Relaxed crystal structures

TlAgMnTe2 (I-4m2), relaxed in r2SCAN+rVV10:
{"group": "I-4m2", "cell": {"a": 4.341, "c": 14.978}, "sites": [["Tl", "2a", 0, 0, 0], ["Ag", "2c", 0, 0.5, 0.25], ["Mn", "2d", 0, 0.5, 0.75], ["Te", "4e", 0, 0, 0.3679]]}

NaMn2AsTe (P4mm), relaxed in r2SCAN+rVV10:
{"group": "P4mm", "cell": {"a": 4.168, "c": 7.481}, "sites": [["Na", "1b", 0.5, 0.5, 0.321], ["Mn", "2c", 0.5, 0, -0.034], ["As", "1a", 0, 0, 0.1618], ["Te", "1b", 0.5, 0.5, 0.7346]]}

NaMn2AsTe (I41md), relaxed in r2SCAN+rVV10:
{"group": "I4_1md", "cell": {"a": 4.172, "c": 28.053}, "sites": [["Na", "4a", 0, 0, 0.5975], ["Mn", "4a", 0, 0, 0.7497], ["Mn", "4a", 0, 0, 0.2493], ["As", "4a", 0, 0, 0.0511], ["Te", "4a", 0, 0, 0.4371]]}

NaMn2AsTe (P4mm), relaxed in r2SCAN:
{"group": "P4mm", "cell": {"a": 4.204, "c": 7.55}, "sites": [["Na", "1b", 0.5, 0.5, 0.354], ["Mn", "2c", 0.5, 0, -0.0011], ["As", "1a", 0, 0, 0.1914], ["Te", "1b", 0.5, 0.5, 0.7703]]}

NaMnTe2 (Pc), relaxed in r2SCAN+rVV10:
{"group": "Pc", "cell": {"a": 8.064, "b": 4.315, "c": 6.916, "beta": 91.76}, "sites": [["Na", "2a", 0, 0.2211, 0], ["Mn", "2a", 0.4206, 0.2322, 0.3285], ["Te", "2a", 0.2659, 0.2629, 0.6681], ["Te", "2a", 0.7433, 0.2906, 0.3358]]}

SrMn4As2Te2 (I4/mmm), relaxed in r2SCAN+rVV10:
{"group": "I4/mmm", "cell": {"a": 4.139, "c": 25.631}, "sites": [["Sr", "2a", 0, 0, 0], ["Mn", "8g", 0, 0.5, 0.126], ["As", "4e", 0, 0, 0.4316], ["Te", "4e", 0, 0, 0.1932]]}

MnSb2Te4 (R-3m), relaxed in r2SCAN+rVV10:
{"group": "R-3m", "cell": {"a": 4.242, "c": 41.089}, "sites": [["Mn", "3a", 0, 0, 0], ["Sb", "6c", 0, 0, 0.4217], ["Te", "6c", 0, 0, 0.1294], ["Te", "6c", 0, 0, 0.2952]]}

NaMn2AsTe (P4mm), relaxed in HSE06:
{"group": "P4mm", "cell": {"a": 4.293, "c": 7.597}, "sites": [["Na", "1b", 0.5, 0.5, 0.352], ["Mn", "2c", 0.5, 0, -0.0056], ["As", "1a", 0, 0, 0.1885], ["Te", "1b", 0.5, 0.5, 0.7665]]}

NaMn2AsTe (P3m1), relaxed in r2SCAN+rVV10:
{"group": "P3m1", "cell": {"a": 4.311, "c": 7.44}, "sites": [["Na", "1a", 0, 0, 0], ["As", "1b", "1/3", "2/3", 0.2311], ["Mn", "1c", "2/3", "1/3", 0.3291], ["Mn", "1b", "1/3", "2/3", 0.5591], ["Te", "1c", "2/3", "1/3", 0.7098]]}

NaMn2AsTe (P2/m), relaxed in r2SCAN+rVV10:
{"group": "P2/m", "cell": {"a": 7.518, "b": 4.33, "c": 7.371, "beta": 91.21}, "sites": [["Na", "1a", 0, 0, 0], ["Na", "1e", 0.5, 0.5, 0], ["Mn", "2m", 0.3471, 0, 0.6056], ["Mn", "2n", 0.8049, 0.5, 0.6363], ["As", "2m", 0.3376, 0, 0.2638], ["Te", "2n", 0.8358, 0.5, 0.2611]]}

NaMn2AsTe (P21/m), relaxed in r2SCAN+rVV10:
{"group": "P2_1/m", "cell": {"a": 7.558, "b": 4.322, "c": 7.329, "beta": 90.25}, "sites": [["Na", "2e", 0.7907, 0.25, -0.0125], ["Mn", "2e", 0.0616, 0.25, 0.6126], ["Mn", "2e", 0.3911, 0.25, 0.3782], ["As", "2e", 0.0773, 0.25, 0.2698], ["Te", "2e", 0.416, 0.25, 0.7481]]}
